Computed properties of ZnPdAu6 (I4/mmm)

This crystal was built from MgPdAu6 (I4/mmm; itself a constructed crystal) by replacing Mg by Cd, then replacing Cd by Zn.

How was it computed?
Our DFT code relaxed the cell in r2SCAN, with our DFT code's soft PAW datasets, plane waves to 500 eV, Gaussian smearing of 0.1 eV. A copy was also relaxed with PBEsol (our DFT code), the machine-learned potential PET-MAD-S 1.6 and MS0 (VASP).

Computing times, on virtual CPUs of a shared AMD EPYC server
Method | k-points | One run
r2SCAN (our DFT code) | 9×9×9 | 85 s on 1 CPU
PBEsol (our DFT code) | 9×9×9 | 49 s on 1 CPU
SCAN (VASP) | 9×9×9 | not given
MS0 (VASP) | 9×9×9 | not given
HSE06 (our DFT code) | 7×7×7 | 33 s on 8 CPUs
HSEsol (our DFT code) | 7×7×7 | 42 s on 8 CPUs
PET-MAD-S 1.6 | n/a | 1.2 s on 1 CPU
One run is the wall time to compute the 8-atom cell from scratch, at fixed geometry with those k-points, plus any analysis of its bands, orbitals and charges, which differs between methods.

MS0 is the first meta-GGA “made simple”. The density of states is a broadened average over interpolated bands, and can be 20% or more from the value at the Fermi level itself.

Where are the atoms?
data_ZnPdAu6
_symmetry_space_group_name_H-M 'I4/mmm'
_symmetry_Int_Tables_number 139
_cell_length_a 4.038
_cell_length_b 4.038
_cell_length_c 16.42
_cell_angle_alpha 90
_cell_angle_beta 90
_cell_angle_gamma 90
loop_
_atom_site_label
_atom_site_fract_x
_atom_site_fract_y
_atom_site_fract_z
Zn1 0 0 0
Pd1 0 0 0.5
Au1 0 0 0.253
Au2 0 0.5 0.1188

What is known of its stability?
At 0 K, r2SCAN finds no imaginary vibration at the zone centre.

What does the calculation predict?
Property | r2SCAN | PBEsol | PET-MAD-S 1.6 | MS0
Formation energy (eV/atom) | −0.135 | −0.129 | −0.140 | −0.143
Volume per atom (Å³) | 16.73 | 16.28 | 16.87 | 16.10
Bulk modulus (GPa) | n/a | 171 | 119 | n/a
Density of states at E_F (states/eV per atom) | 0.30 | 0.32 | n/a | 0.33
Highest phonon at Γ (cm⁻¹) | 176 | 183 | 174 | n/a

It has no band gap in r2SCAN, and the states at the Fermi level are mainly Au s and Au d. It has none in HSE06 or HSEsol either. With 12×12×12 k-points in place of 9×9×9, r2SCAN gives a density of states at E_F of 0.33 states/eV per atom.